Relaxed crystal structures

Ti2MnRu3Si2 (P-4m2), relaxed in r2SCAN:
{"group": "P-4m2", "cell": {"a": 4.19, "c": 5.894}, "sites": [["Mn", "1a", 0, 0, 0], ["Ru", "1b", 0.5, 0.5, 0], ["Ru", "1c", 0.5, 0.5, 0.5], ["Ru", "1d", 0, 0, 0.5], ["Ti", "2g", 0, 0.5, 0.2457], ["Si", "2g", 0, 0.5, 0.7543]]}

TiV4MnRu2 (P4/mmm), relaxed in r2SCAN:
{"group": "P4/mmm", "cell": {"a": 2.992, "c": 12.079}, "sites": [["Ti", "1a", 0, 0, 0], ["Ru", "2h", 0.5, 0.5, 0.1297], ["V", "2g", 0, 0, 0.2541], ["V", "2h", 0.5, 0.5, 0.3783], ["Mn", "1b", 0, 0, 0.5]]}

V5Mn2Ru (P4/mmm), relaxed in r2SCAN:
{"group": "P4/mmm", "cell": {"a": 4.18, "c": 5.918}, "sites": [["Ru", "1a", 0, 0, 0], ["Mn", "1b", 0, 0, 0.5], ["Mn", "1c", 0.5, 0.5, 0], ["V", "1d", 0.5, 0.5, 0.5], ["V", "4i", 0, 0.5, 0.2529]]}
